Relaxed structures from a DFT study of an adlayer of CO on Al-terminated RuAl(100)

They can include metastable forms and reference structures, such as a clean host or a free molecule. Learned potentials proposed many of the starting structures, and made any amorphous part.

A slab (Al48CORu36), relaxed in rev-vdW-DF2 with the first 48 atoms held:
86
Lattice="10.7907 0 0 -4.1503 9.9606 0 0 0 25" pbc="T T F"
Al 0 0 6
Al 4.15 0.83 6
Al 8.3 1.66 6
Al 1.66 2.49 6
Al 5.81 3.32 6
Al -0.83 4.15 6
Al 3.32 4.98 6
Al 7.471 5.81 6
Al 0.83 6.64 6
Al 4.98 7.471 6
Al -1.66 8.3 6
Al 2.49 9.131 6
Ru 2.075 0.415 7.496
Ru 6.225 1.245 7.496
Ru -0.415 2.075 7.496
Ru 3.735 2.905 7.496
Ru 7.886 3.735 7.496
Ru 1.245 4.565 7.496
Ru 5.395 5.395 7.496
Ru -1.245 6.225 7.496
Ru 2.905 7.056 7.496
Ru 7.055 7.886 7.496
Ru 0.415 8.716 7.496
Ru 4.565 9.546 7.496
Al 0 0 8.993
Al 4.15 0.83 8.993
Al 8.3 1.66 8.993
Al 1.66 2.49 8.993
Al 5.81 3.32 8.993
Al -0.83 4.15 8.993
Al 3.32 4.98 8.993
Al 7.471 5.81 8.993
Al 0.83 6.64 8.993
Al 4.98 7.471 8.993
Al -1.66 8.3 8.993
Al 2.49 9.131 8.993
Ru 2.075 0.415 10.489
Ru 6.225 1.245 10.489
Ru -0.415 2.075 10.489
Ru 3.735 2.905 10.489
Ru 7.886 3.735 10.489
Ru 1.245 4.565 10.489
Ru 5.395 5.395 10.489
Ru -1.245 6.225 10.489
Ru 2.905 7.056 10.489
Ru 7.055 7.886 10.489
Ru 0.415 8.716 10.489
Ru 4.565 9.546 10.489
Al 4.15 0.821 11.994
Al 8.29 1.669 11.968
Al 1.678 2.462 11.976
Al 5.818 3.329 11.988
Al -0.863 4.156 11.976
Al 3.334 4.974 11.973
Al 7.462 5.806 11.994
Al 0.819 6.651 11.973
Al 5.001 7.463 11.967
Al -1.655 8.311 11.988
Al 2.476 9.147 11.967
Al -4.138 9.954 11.968
Ru 1.226 4.537 13.393
Ru 6.231 1.249 13.542
Ru -0.41 2.083 13.473
Ru 2.912 7.067 13.464
Ru 7.056 7.892 13.542
Ru 4.569 9.551 13.51
Ru 2.076 0.431 13.571
Ru 3.727 2.935 13.555
Ru 7.9 3.743 13.571
Ru 5.36 5.393 13.583
Ru -1.214 6.229 13.555
Ru 0.426 8.681 13.584
Al -0.008 0.034 14.791
Al 4.155 0.839 14.799
Al 8.335 1.665 14.791
Al 5.803 3.32 14.818
Al 7.476 5.819 14.799
Al 4.959 7.482 14.791
Al -1.658 8.294 14.818
Al 2.509 9.116 14.791
Al 1.646 2.514 14.941
Al -0.804 4.147 14.941
Al 3.2 5.027 14.908
Al 0.92 6.548 14.908
C 1.048 4.27 15.655
O 1.803 5.402 16.218

A slab (Al48CORu36), relaxed in rev-vdW-DF2 with the first 48 atoms held:
86
Lattice="10.7907 0 0 -4.1503 9.9606 0 0 0 25" pbc="T T F"
Al 0 0 6
Al 4.15 0.83 6
Al 8.3 1.66 6
Al 1.66 2.49 6
Al 5.81 3.32 6
Al -0.83 4.15 6
Al 3.32 4.98 6
Al 7.471 5.81 6
Al 0.83 6.64 6
Al 4.98 7.471 6
Al -1.66 8.3 6
Al 2.49 9.131 6
Ru 2.075 0.415 7.496
Ru 6.225 1.245 7.496
Ru -0.415 2.075 7.496
Ru 3.735 2.905 7.496
Ru 7.886 3.735 7.496
Ru 1.245 4.565 7.496
Ru 5.395 5.395 7.496
Ru -1.245 6.225 7.496
Ru 2.905 7.056 7.496
Ru 7.055 7.886 7.496
Ru 0.415 8.716 7.496
Ru 4.565 9.546 7.496
Al 0 0 8.993
Al 4.15 0.83 8.993
Al 8.3 1.66 8.993
Al 1.66 2.49 8.993
Al 5.81 3.32 8.993
Al -0.83 4.15 8.993
Al 3.32 4.98 8.993
Al 7.471 5.81 8.993
Al 0.83 6.64 8.993
Al 4.98 7.471 8.993
Al -1.66 8.3 8.993
Al 2.49 9.131 8.993
Ru 2.075 0.415 10.489
Ru 6.225 1.245 10.489
Ru -0.415 2.075 10.489
Ru 3.735 2.905 10.489
Ru 7.886 3.735 10.489
Ru 1.245 4.565 10.489
Ru 5.395 5.395 10.489
Ru -1.245 6.225 10.489
Ru 2.905 7.056 10.489
Ru 7.055 7.886 10.489
Ru 0.415 8.716 10.489
Ru 4.565 9.546 10.489
Al 0 0 11.967
Al 4.152 0.824 11.97
Al 8.3 1.66 11.968
Al 1.658 2.496 11.969
Al 5.81 3.32 11.967
Al -0.831 4.149 11.969
Al 3.322 4.979 11.968
Al 7.476 5.811 11.969
Al 0.83 6.64 11.973
Al 4.974 7.47 11.97
Al -1.662 8.302 11.968
Al 2.491 9.131 11.969
Ru 2.074 0.418 13.529
Ru 6.226 1.246 13.531
Ru -0.416 2.074 13.531
Ru 3.736 2.902 13.529
Ru 7.885 3.734 13.531
Ru 1.243 4.581 13.53
Ru 5.398 5.395 13.529
Ru -1.23 6.23 13.53
Ru 2.889 7.051 13.532
Ru 7.052 7.885 13.529
Ru 0.417 8.699 13.531
Ru 4.566 9.547 13.531
Al 4.152 0.819 14.784
Al 8.3 1.66 14.798
Al 1.658 2.501 14.784
Al 5.809 3.321 14.795
Al -0.827 4.155 14.791
Al 3.318 4.981 14.79
Al 7.481 5.812 14.784
Al 4.97 7.468 14.784
Al -1.659 8.299 14.79
Al 2.487 9.126 14.791
Al -4.149 9.959 14.795
Al 0.829 6.64 14.899
C 0.783 6.604 16.914
O 0.755 6.581 18.068

A slab (Al48CORu36), relaxed in rev-vdW-DF2 with the first 48 atoms held:
86
Lattice="10.7907 0 0 -4.1503 9.9606 0 0 0 25" pbc="T T F"
Al 0 0 6
Al 4.15 0.83 6
Al 8.3 1.66 6
Al 1.66 2.49 6
Al 5.81 3.32 6
Al -0.83 4.15 6
Al 3.32 4.98 6
Al 7.471 5.81 6
Al 0.83 6.64 6
Al 4.98 7.471 6
Al -1.66 8.3 6
Al 2.49 9.131 6
Ru 2.075 0.415 7.496
Ru 6.225 1.245 7.496
Ru -0.415 2.075 7.496
Ru 3.735 2.905 7.496
Ru 7.886 3.735 7.496
Ru 1.245 4.565 7.496
Ru 5.395 5.395 7.496
Ru -1.245 6.225 7.496
Ru 2.905 7.056 7.496
Ru 7.055 7.886 7.496
Ru 0.415 8.716 7.496
Ru 4.565 9.546 7.496
Al 0 0 8.993
Al 4.15 0.83 8.993
Al 8.3 1.66 8.993
Al 1.66 2.49 8.993
Al 5.81 3.32 8.993
Al -0.83 4.15 8.993
Al 3.32 4.98 8.993
Al 7.471 5.81 8.993
Al 0.83 6.64 8.993
Al 4.98 7.471 8.993
Al -1.66 8.3 8.993
Al 2.49 9.131 8.993
Ru 2.075 0.415 10.489
Ru 6.225 1.245 10.489
Ru -0.415 2.075 10.489
Ru 3.735 2.905 10.489
Ru 7.886 3.735 10.489
Ru 1.245 4.565 10.489
Ru 5.395 5.395 10.489
Ru -1.245 6.225 10.489
Ru 2.905 7.056 10.489
Ru 7.055 7.886 10.489
Ru 0.415 8.716 10.489
Ru 4.565 9.546 10.489
Al 10.768 0 11.976
Al 4.172 0.829 11.97
Al 8.305 1.639 12.009
Al 1.662 2.487 11.955
Al 5.814 3.301 11.967
Al -0.836 4.152 11.957
Al 3.323 4.975 11.955
Al 7.464 5.818 11.96
Al 0.826 6.647 11.96
Al 4.967 7.498 11.981
Al -1.667 8.304 11.961
Al 2.511 9.132 12.005
Ru 2.093 0.421 13.505
Ru 6.253 1.226 13.528
Ru -0.42 2.076 13.515
Ru 3.733 2.902 13.524
Ru 7.882 3.754 13.522
Ru 1.246 4.558 13.497
Ru 5.394 5.375 13.504
Ru -1.261 6.236 13.51
Ru 2.896 7.04 13.522
Ru 7.026 7.904 13.539
Ru 0.406 8.713 13.542
Ru 4.521 9.572 13.793
Al 0.079 0.046 14.804
Al 4.182 0.84 14.785
Al 1.652 2.49 14.777
Al 5.812 3.287 14.778
Al -0.812 4.177 14.773
Al 3.312 4.976 14.78
Al 7.461 5.824 14.78
Al 0.81 6.605 14.776
Al 4.97 7.38 14.792
Al -1.673 8.304 14.783
Al 8.371 1.912 15.005
Al 2.338 8.96 14.966
C 8.137 0.138 15.717
O 3.24 9.404 16.542

A slab (Al48C2O2Ru36), relaxed in rev-vdW-DF2 with the first 48 atoms held:
88
Lattice="10.7907 0 0 -4.1503 9.9606 0 0 0 25" pbc="T T F"
Al 0 0 6
Al 4.15 0.83 6
Al 8.3 1.66 6
Al 1.66 2.49 6
Al 5.81 3.32 6
Al -0.83 4.15 6
Al 3.32 4.98 6
Al 7.471 5.81 6
Al 0.83 6.64 6
Al 4.98 7.471 6
Al -1.66 8.3 6
Al 2.49 9.131 6
Ru 2.075 0.415 7.496
Ru 6.225 1.245 7.496
Ru -0.415 2.075 7.496
Ru 3.735 2.905 7.496
Ru 7.886 3.735 7.496
Ru 1.245 4.565 7.496
Ru 5.395 5.395 7.496
Ru -1.245 6.225 7.496
Ru 2.905 7.056 7.496
Ru 7.055 7.886 7.496
Ru 0.415 8.716 7.496
Ru 4.565 9.546 7.496
Al 0 0 8.993
Al 4.15 0.83 8.993
Al 8.3 1.66 8.993
Al 1.66 2.49 8.993
Al 5.81 3.32 8.993
Al -0.83 4.15 8.993
Al 3.32 4.98 8.993
Al 7.471 5.81 8.993
Al 0.83 6.64 8.993
Al 4.98 7.471 8.993
Al -1.66 8.3 8.993
Al 2.49 9.131 8.993
Ru 2.075 0.415 10.489
Ru 6.225 1.245 10.489
Ru -0.415 2.075 10.489
Ru 3.735 2.905 10.489
Ru 7.886 3.735 10.489
Ru 1.245 4.565 10.489
Ru 5.395 5.395 10.489
Ru -1.245 6.225 10.489
Ru 2.905 7.056 10.489
Ru 7.055 7.886 10.489
Ru 0.415 8.716 10.489
Ru 4.565 9.546 10.489
Al 4.141 0.816 12.015
Al 8.28 1.674 11.971
Al 1.696 2.462 11.977
Al 5.823 3.339 12.002
Al -0.87 4.173 11.977
Al 3.341 4.967 11.971
Al 7.461 5.796 12.015
Al 0.809 6.654 11.971
Al 5.016 7.442 11.977
Al -1.648 8.319 12.002
Al 2.45 9.153 11.977
Al -4.13 9.947 11.971
Ru -0.403 2.092 13.419
Ru 1.233 4.547 13.39
Ru 2.917 7.073 13.419
Ru 4.553 9.527 13.391
Ru 2.034 0.427 13.622
Ru 6.259 1.253 13.558
Ru 3.73 2.939 13.558
Ru 7.913 3.701 13.622
Ru 5.353 5.407 13.622
Ru -1.211 6.234 13.558
Ru 7.05 7.92 13.558
Ru 0.442 8.681 13.622
Al 4.158 0.842 14.795
Al 5.806 3.313 14.841
Al 7.478 5.822 14.795
Al -1.665 8.293 14.841
Al 10.677 0.08 14.913
Al 8.418 1.586 14.914
Al 1.629 2.518 14.936
Al -0.793 4.133 14.936
Al 3.206 5.06 14.914
Al 0.947 6.565 14.914
Al 4.949 7.498 14.936
Al 2.527 9.112 14.936
C 1.063 4.292 15.633
C 4.383 9.273 15.632
O 9.276 0.426 16.224
O 1.806 5.407 16.224

A slab (Al48C2O2Ru36), relaxed in rev-vdW-DF2 with the first 48 atoms held:
88
Lattice="10.7907 0 0 -4.1503 9.9606 0 0 0 25" pbc="T T F"
Al 0 0 6
Al 4.15 0.83 6
Al 8.3 1.66 6
Al 1.66 2.49 6
Al 5.81 3.32 6
Al -0.83 4.15 6
Al 3.32 4.98 6
Al 7.471 5.81 6
Al 0.83 6.64 6
Al 4.98 7.471 6
Al -1.66 8.3 6
Al 2.49 9.131 6
Ru 2.075 0.415 7.496
Ru 6.225 1.245 7.496
Ru -0.415 2.075 7.496
Ru 3.735 2.905 7.496
Ru 7.886 3.735 7.496
Ru 1.245 4.565 7.496
Ru 5.395 5.395 7.496
Ru -1.245 6.225 7.496
Ru 2.905 7.056 7.496
Ru 7.055 7.886 7.496
Ru 0.415 8.716 7.496
Ru 4.565 9.546 7.496
Al 0 0 8.993
Al 4.15 0.83 8.993
Al 8.3 1.66 8.993
Al 1.66 2.49 8.993
Al 5.81 3.32 8.993
Al -0.83 4.15 8.993
Al 3.32 4.98 8.993
Al 7.471 5.81 8.993
Al 0.83 6.64 8.993
Al 4.98 7.471 8.993
Al -1.66 8.3 8.993
Al 2.49 9.131 8.993
Ru 2.075 0.415 10.489
Ru 6.225 1.245 10.489
Ru -0.415 2.075 10.489
Ru 3.735 2.905 10.489
Ru 7.886 3.735 10.489
Ru 1.245 4.565 10.489
Ru 5.395 5.395 10.489
Ru -1.245 6.225 10.489
Ru 2.905 7.056 10.489
Ru 7.055 7.886 10.489
Ru 0.415 8.716 10.489
Ru 4.565 9.546 10.489
Al 4.143 0.825 11.995
Al 8.292 1.671 11.971
Al 1.687 2.484 11.968
Al 5.816 3.332 11.992
Al -0.851 4.167 11.969
Al 3.331 4.975 11.968
Al 7.471 5.801 11.995
Al 0.818 6.649 11.967
Al 5 7.436 11.979
Al -1.652 8.309 11.987
Al 2.454 9.142 11.978
Al -4.137 9.953 11.971
Ru 4.547 9.517 13.387
Ru -0.403 2.087 13.459
Ru 3.752 2.916 13.539
Ru 1.246 4.57 13.508
Ru -1.239 6.23 13.543
Ru 2.908 7.065 13.47
Ru 2.039 0.411 13.581
Ru 6.258 1.266 13.552
Ru 7.88 3.693 13.586
Ru 5.4 5.396 13.568
Ru 7.048 7.915 13.552
Ru 0.428 8.72 13.57
Al 4.162 0.843 14.796
Al 1.651 2.505 14.783
Al -0.82 4.133 14.783
Al 3.316 5.012 14.788
Al 7.471 5.813 14.8
Al 0.865 6.644 14.795
Al -1.668 8.3 14.822
Al 10.672 0.046 14.904
Al 8.389 1.567 14.906
Al 5.809 3.315 14.925
Al 4.965 7.487 14.931
Al 2.514 9.137 14.932
C 4.367 9.252 15.644
O 9.276 0.416 16.212
C 5.811 3.266 16.942
O 5.827 3.229 18.092

A slab (Al48C2O2Ru36), relaxed in rev-vdW-DF2 with the first 48 atoms held:
88
Lattice="10.7907 0 0 -4.1503 9.9606 0 0 0 25" pbc="T T F"
Al 0 0 6
Al 4.15 0.83 6
Al 8.3 1.66 6
Al 1.66 2.49 6
Al 5.81 3.32 6
Al -0.83 4.15 6
Al 3.32 4.98 6
Al 7.471 5.81 6
Al 0.83 6.64 6
Al 4.98 7.471 6
Al -1.66 8.3 6
Al 2.49 9.131 6
Ru 2.075 0.415 7.496
Ru 6.225 1.245 7.496
Ru -0.415 2.075 7.496
Ru 3.735 2.905 7.496
Ru 7.886 3.735 7.496
Ru 1.245 4.565 7.496
Ru 5.395 5.395 7.496
Ru -1.245 6.225 7.496
Ru 2.905 7.056 7.496
Ru 7.055 7.886 7.496
Ru 0.415 8.716 7.496
Ru 4.565 9.546 7.496
Al 0 0 8.993
Al 4.15 0.83 8.993
Al 8.3 1.66 8.993
Al 1.66 2.49 8.993
Al 5.81 3.32 8.993
Al -0.83 4.15 8.993
Al 3.32 4.98 8.993
Al 7.471 5.81 8.993
Al 0.83 6.64 8.993
Al 4.98 7.471 8.993
Al -1.66 8.3 8.993
Al 2.49 9.131 8.993
Ru 2.075 0.415 10.489
Ru 6.225 1.245 10.489
Ru -0.415 2.075 10.489
Ru 3.735 2.905 10.489
Ru 7.886 3.735 10.489
Ru 1.245 4.565 10.489
Ru 5.395 5.395 10.489
Ru -1.245 6.225 10.489
Ru 2.905 7.056 10.489
Ru 7.055 7.886 10.489
Ru 0.415 8.716 10.489
Ru 4.565 9.546 10.489
Al 10.783 0.002 11.966
Al 4.166 0.837 11.986
Al 8.281 1.673 11.991
Al 1.662 2.487 11.964
Al 5.83 3.307 11.991
Al -0.838 4.167 11.984
Al 3.325 4.974 11.966
Al 7.489 5.809 11.985
Al 0.794 6.638 12.005
Al 4.977 7.472 11.964
Al -1.649 8.267 12.005
Al 2.491 9.148 11.986
Ru 2.061 0.392 13.403
Ru 2.889 7.033 13.403
Ru -0.374 2.083 13.542
Ru 3.739 2.937 13.496
Ru 1.264 4.531 13.509
Ru 5.386 5.436 13.542
Ru 7.016 7.89 13.509
Ru 4.593 9.562 13.496
Ru 6.191 1.194 13.649
Ru 7.891 3.744 13.551
Ru -1.229 6.249 13.616
Ru 0.447 8.763 13.581
Al 8.326 1.652 14.787
Al 5.793 3.34 14.787
Al -0.795 4.15 14.813
Al 7.456 5.843 14.813
Al 0.015 0 14.932
Al 4.023 0.885 14.939
Al 1.748 2.424 14.912
Al 3.314 4.994 14.931
Al 0.86 6.645 14.94
Al 4.886 7.527 14.912
Al -1.667 8.329 14.94
Al 2.59 9.034 14.938
C 1.869 0.131 15.649
C 2.722 6.756 15.649
O 2.609 1.255 16.227
O 3.475 7.871 16.227

A slab (Al48C2O2Ru36), relaxed in rev-vdW-DF2 with the first 48 atoms held:
88
Lattice="10.7907 0 0 -4.1503 9.9606 0 0 0 25" pbc="T T F"
Al 0 0 6
Al 4.15 0.83 6
Al 8.3 1.66 6
Al 1.66 2.49 6
Al 5.81 3.32 6
Al -0.83 4.15 6
Al 3.32 4.98 6
Al 7.471 5.81 6
Al 0.83 6.64 6
Al 4.98 7.471 6
Al -1.66 8.3 6
Al 2.49 9.131 6
Ru 2.075 0.415 7.496
Ru 6.225 1.245 7.496
Ru -0.415 2.075 7.496
Ru 3.735 2.905 7.496
Ru 7.886 3.735 7.496
Ru 1.245 4.565 7.496
Ru 5.395 5.395 7.496
Ru -1.245 6.225 7.496
Ru 2.905 7.056 7.496
Ru 7.055 7.886 7.496
Ru 0.415 8.716 7.496
Ru 4.565 9.546 7.496
Al 0 0 8.993
Al 4.15 0.83 8.993
Al 8.3 1.66 8.993
Al 1.66 2.49 8.993
Al 5.81 3.32 8.993
Al -0.83 4.15 8.993
Al 3.32 4.98 8.993
Al 7.471 5.81 8.993
Al 0.83 6.64 8.993
Al 4.98 7.471 8.993
Al -1.66 8.3 8.993
Al 2.49 9.131 8.993
Ru 2.075 0.415 10.489
Ru 6.225 1.245 10.489
Ru -0.415 2.075 10.489
Ru 3.735 2.905 10.489
Ru 7.886 3.735 10.489
Ru 1.245 4.565 10.489
Ru 5.395 5.395 10.489
Ru -1.245 6.225 10.489
Ru 2.905 7.056 10.489
Ru 7.055 7.886 10.489
Ru 0.415 8.716 10.489
Ru 4.565 9.546 10.489
Al 4.143 0.819 11.995
Al 8.291 1.671 11.969
Al 1.679 2.463 11.976
Al 5.817 3.329 11.986
Al -0.862 4.149 11.978
Al 3.334 4.975 11.972
Al 7.46 5.813 11.995
Al 0.818 6.651 11.971
Al 5.001 7.462 11.968
Al -1.653 8.31 11.989
Al 2.481 9.149 11.967
Al -4.138 9.954 11.971
Ru 1.228 4.54 13.391
Ru 6.228 1.249 13.537
Ru -0.402 2.066 13.476
Ru 2.912 7.067 13.461
Ru 7.054 7.908 13.541
Ru 4.584 9.554 13.505
Ru 2.057 0.428 13.572
Ru 3.728 2.937 13.552
Ru 7.897 3.747 13.565
Ru 5.357 5.392 13.584
Ru -1.214 6.225 13.553
Ru 0.431 8.682 13.58
Al 4.145 0.836 14.79
Al 8.338 1.665 14.785
Al 5.805 3.318 14.82
Al 7.474 5.828 14.793
Al 4.964 7.489 14.792
Al -1.657 8.295 14.813
Al 2.521 9.12 14.783
Al 10.778 0.027 14.897
Al 1.644 2.511 14.94
Al -0.801 4.132 14.932
Al 3.2 5.029 14.911
Al 0.917 6.551 14.908
C 1.054 4.273 15.648
O 1.797 5.407 16.217
C 10.743 0.077 16.915
O -0.048 0.139 18.065

A slab (Al48C6O6Ru36), relaxed in rev-vdW-DF2 with the first 48 atoms held:
96
Lattice="10.7907 0 0 -4.1503 9.9606 0 0 0 25" pbc="T T F"
Al 0 0 6
Al 4.15 0.83 6
Al 8.3 1.66 6
Al 1.66 2.49 6
Al 5.81 3.32 6
Al -0.83 4.15 6
Al 3.32 4.98 6
Al 7.471 5.81 6
Al 0.83 6.64 6
Al 4.98 7.471 6
Al -1.66 8.3 6
Al 2.49 9.131 6
Ru 2.075 0.415 7.496
Ru 6.225 1.245 7.496
Ru -0.415 2.075 7.496
Ru 3.735 2.905 7.496
Ru 7.886 3.735 7.496
Ru 1.245 4.565 7.496
Ru 5.395 5.395 7.496
Ru -1.245 6.225 7.496
Ru 2.905 7.056 7.496
Ru 7.055 7.886 7.496
Ru 0.415 8.716 7.496
Ru 4.565 9.546 7.496
Al 0 0 8.993
Al 4.15 0.83 8.993
Al 8.3 1.66 8.993
Al 1.66 2.49 8.993
Al 5.81 3.32 8.993
Al -0.83 4.15 8.993
Al 3.32 4.98 8.993
Al 7.471 5.81 8.993
Al 0.83 6.64 8.993
Al 4.98 7.471 8.993
Al -1.66 8.3 8.993
Al 2.49 9.131 8.993
Ru 2.075 0.415 10.489
Ru 6.225 1.245 10.489
Ru -0.415 2.075 10.489
Ru 3.735 2.905 10.489
Ru 7.886 3.735 10.489
Ru 1.245 4.565 10.489
Ru 5.395 5.395 10.489
Ru -1.245 6.225 10.489
Ru 2.905 7.056 10.489
Ru 7.055 7.886 10.489
Ru 0.415 8.716 10.489
Ru 4.565 9.546 10.489
Al 4.151 0.83 11.975
Al 8.295 1.664 11.976
Al 1.647 2.499 11.973
Al 5.811 3.32 11.965
Al -0.818 4.142 11.973
Al 3.325 4.977 11.976
Al 7.471 5.81 11.975
Al 0.825 6.644 11.976
Al 4.967 7.479 11.973
Al -1.66 8.3 11.964
Al 2.503 9.122 11.973
Al -4.145 9.957 11.976
Ru 2.078 0.418 13.511
Ru 6.222 1.242 13.514
Ru -0.432 2.049 13.532
Ru 3.733 2.901 13.512
Ru 7.887 3.739 13.513
Ru 1.262 4.592 13.532
Ru 5.398 5.399 13.512
Ru -1.248 6.222 13.513
Ru 2.888 7.029 13.533
Ru 7.054 7.882 13.512
Ru 0.417 8.72 13.514
Ru 4.583 9.572 13.533
Al 1.651 2.496 14.77
Al 5.81 3.321 14.776
Al -0.821 4.144 14.771
Al 4.972 7.476 14.771
Al -1.661 8.301 14.776
Al 2.499 9.125 14.772
Al 4.15 0.83 14.859
Al 8.28 1.674 14.881
Al 3.341 4.966 14.88
Al 7.47 5.81 14.859
Al 0.809 6.654 14.881
Al -4.13 9.947 14.88
C 4.12 0.847 16.888
C 8.173 1.753 16.898
C 3.462 4.881 16.896
C 7.458 5.819 16.888
C 0.688 6.728 16.898
C -3.995 9.865 16.895
O 4.097 0.86 18.039
O 8.135 1.783 18.05
O 3.51 4.846 18.047
O 7.448 5.826 18.039
O 0.639 6.755 18.049
O -3.937 9.832 18.046

A slab (Al48C6O6Ru36), relaxed in rev-vdW-DF2 with the first 48 atoms held:
96
Lattice="10.7907 0 0 -4.1503 9.9606 0 0 0 25" pbc="T T F"
Al 0 0 6
Al 4.15 0.83 6
Al 8.3 1.66 6
Al 1.66 2.49 6
Al 5.81 3.32 6
Al -0.83 4.15 6
Al 3.32 4.98 6
Al 7.471 5.81 6
Al 0.83 6.64 6
Al 4.98 7.471 6
Al -1.66 8.3 6
Al 2.49 9.131 6
Ru 2.075 0.415 7.496
Ru 6.225 1.245 7.496
Ru -0.415 2.075 7.496
Ru 3.735 2.905 7.496
Ru 7.886 3.735 7.496
Ru 1.245 4.565 7.496
Ru 5.395 5.395 7.496
Ru -1.245 6.225 7.496
Ru 2.905 7.056 7.496
Ru 7.055 7.886 7.496
Ru 0.415 8.716 7.496
Ru 4.565 9.546 7.496
Al 0 0 8.993
Al 4.15 0.83 8.993
Al 8.3 1.66 8.993
Al 1.66 2.49 8.993
Al 5.81 3.32 8.993
Al -0.83 4.15 8.993
Al 3.32 4.98 8.993
Al 7.471 5.81 8.993
Al 0.83 6.64 8.993
Al 4.98 7.471 8.993
Al -1.66 8.3 8.993
Al 2.49 9.131 8.993
Ru 2.075 0.415 10.489
Ru 6.225 1.245 10.489
Ru -0.415 2.075 10.489
Ru 3.735 2.905 10.489
Ru 7.886 3.735 10.489
Ru 1.245 4.565 10.489
Ru 5.395 5.395 10.489
Ru -1.245 6.225 10.489
Ru 2.905 7.056 10.489
Ru 7.055 7.886 10.489
Ru 0.415 8.716 10.489
Ru 4.565 9.546 10.489
Al 4.147 0.829 11.971
Al 8.288 1.665 11.97
Al 1.658 2.5 11.966
Al 5.82 3.32 11.968
Al -0.822 4.149 11.978
Al 3.32 4.977 11.979
Al 7.471 5.818 11.98
Al 0.821 6.646 11.981
Al 4.973 7.471 11.97
Al -1.658 8.289 11.97
Al 2.501 9.124 11.972
Al -4.147 9.956 11.972
Ru 2.075 0.415 13.505
Ru 6.206 1.237 13.523
Ru -0.417 2.066 13.498
Ru 3.738 2.9 13.507
Ru 7.901 3.757 13.525
Ru 1.245 4.588 13.529
Ru 5.395 5.395 13.514
Ru -1.245 6.202 13.534
Ru 2.891 7.033 13.53
Ru 7.052 7.891 13.522
Ru 0.417 8.725 13.513
Ru 4.584 9.554 13.525
Al 8.295 1.673 14.775
Al 1.655 2.498 14.763
Al 5.816 3.324 14.777
Al 4.974 7.466 14.781
Al -1.655 8.293 14.772
Al 2.497 9.12 14.778
Al 0.012 0.005 14.87
Al 4.137 0.829 14.869
Al -0.813 4.131 14.876
Al 3.328 4.964 14.87
Al 7.462 5.822 14.873
Al 0.814 6.656 14.879
C 0.149 0.188 16.883
C 3.953 0.878 16.886
C -0.713 3.909 16.88
C 3.365 4.788 16.886
C 7.425 5.87 16.897
C 0.748 6.78 16.895
O 0.248 0.317 18.024
O 3.817 0.921 18.029
O -0.654 3.815 18.028
O 3.353 4.688 18.034
O 7.436 5.878 18.049
O 0.714 6.806 18.047

A slab (Al48C6O6Ru36), relaxed in rev-vdW-DF2 with the first 48 atoms held:
96
Lattice="10.7907 0 0 -4.1503 9.9606 0 0 0 25" pbc="T T F"
Al 0 0 6
Al 4.15 0.83 6
Al 8.3 1.66 6
Al 1.66 2.49 6
Al 5.81 3.32 6
Al -0.83 4.15 6
Al 3.32 4.98 6
Al 7.471 5.81 6
Al 0.83 6.64 6
Al 4.98 7.471 6
Al -1.66 8.3 6
Al 2.49 9.131 6
Ru 2.075 0.415 7.496
Ru 6.225 1.245 7.496
Ru -0.415 2.075 7.496
Ru 3.735 2.905 7.496
Ru 7.886 3.735 7.496
Ru 1.245 4.565 7.496
Ru 5.395 5.395 7.496
Ru -1.245 6.225 7.496
Ru 2.905 7.056 7.496
Ru 7.055 7.886 7.496
Ru 0.415 8.716 7.496
Ru 4.565 9.546 7.496
Al 0 0 8.993
Al 4.15 0.83 8.993
Al 8.3 1.66 8.993
Al 1.66 2.49 8.993
Al 5.81 3.32 8.993
Al -0.83 4.15 8.993
Al 3.32 4.98 8.993
Al 7.471 5.81 8.993
Al 0.83 6.64 8.993
Al 4.98 7.471 8.993
Al -1.66 8.3 8.993
Al 2.49 9.131 8.993
Ru 2.075 0.415 10.489
Ru 6.225 1.245 10.489
Ru -0.415 2.075 10.489
Ru 3.735 2.905 10.489
Ru 7.886 3.735 10.489
Ru 1.245 4.565 10.489
Ru 5.395 5.395 10.489
Ru -1.245 6.225 10.489
Ru 2.905 7.056 10.489
Ru 7.055 7.886 10.489
Ru 0.415 8.716 10.489
Ru 4.565 9.546 10.489
Al 4.147 0.831 11.972
Al 8.288 1.665 11.971
Al 1.658 2.501 11.967
Al 5.819 3.32 11.969
Al -0.822 4.148 11.979
Al 3.32 4.976 11.979
Al 7.471 5.817 11.98
Al 0.822 6.645 11.98
Al 4.972 7.471 11.97
Al -1.658 8.289 11.969
Al 2.502 9.124 11.972
Al -4.147 9.958 11.972
Ru 2.075 0.415 13.506
Ru 6.206 1.237 13.523
Ru -0.417 2.066 13.502
Ru 3.738 2.9 13.511
Ru 7.9 3.758 13.526
Ru 1.245 4.588 13.53
Ru 5.395 5.395 13.515
Ru -1.246 6.203 13.533
Ru 2.891 7.033 13.529
Ru 7.052 7.891 13.518
Ru 0.417 8.725 13.509
Ru 4.584 9.554 13.524
Al 8.295 1.673 14.776
Al 1.655 2.498 14.766
Al 5.816 3.324 14.778
Al 4.974 7.466 14.78
Al -1.655 8.293 14.77
Al 2.497 9.119 14.777
Al 0.012 0.004 14.869
Al 4.137 0.828 14.869
Al -0.813 4.133 14.876
Al 3.329 4.965 14.871
Al 7.462 5.824 14.872
Al 0.814 6.657 14.878
C 0.152 0.123 16.887
C 3.973 0.827 16.888
C -0.721 3.932 16.884
C 3.362 4.825 16.89
C 7.431 5.907 16.895
C 0.735 6.807 16.891
O 0.252 0.205 18.031
O 3.852 0.834 18.033
O -0.669 3.853 18.033
O 3.349 4.751 18.04
O 7.445 5.94 18.046
O 0.693 6.851 18.042
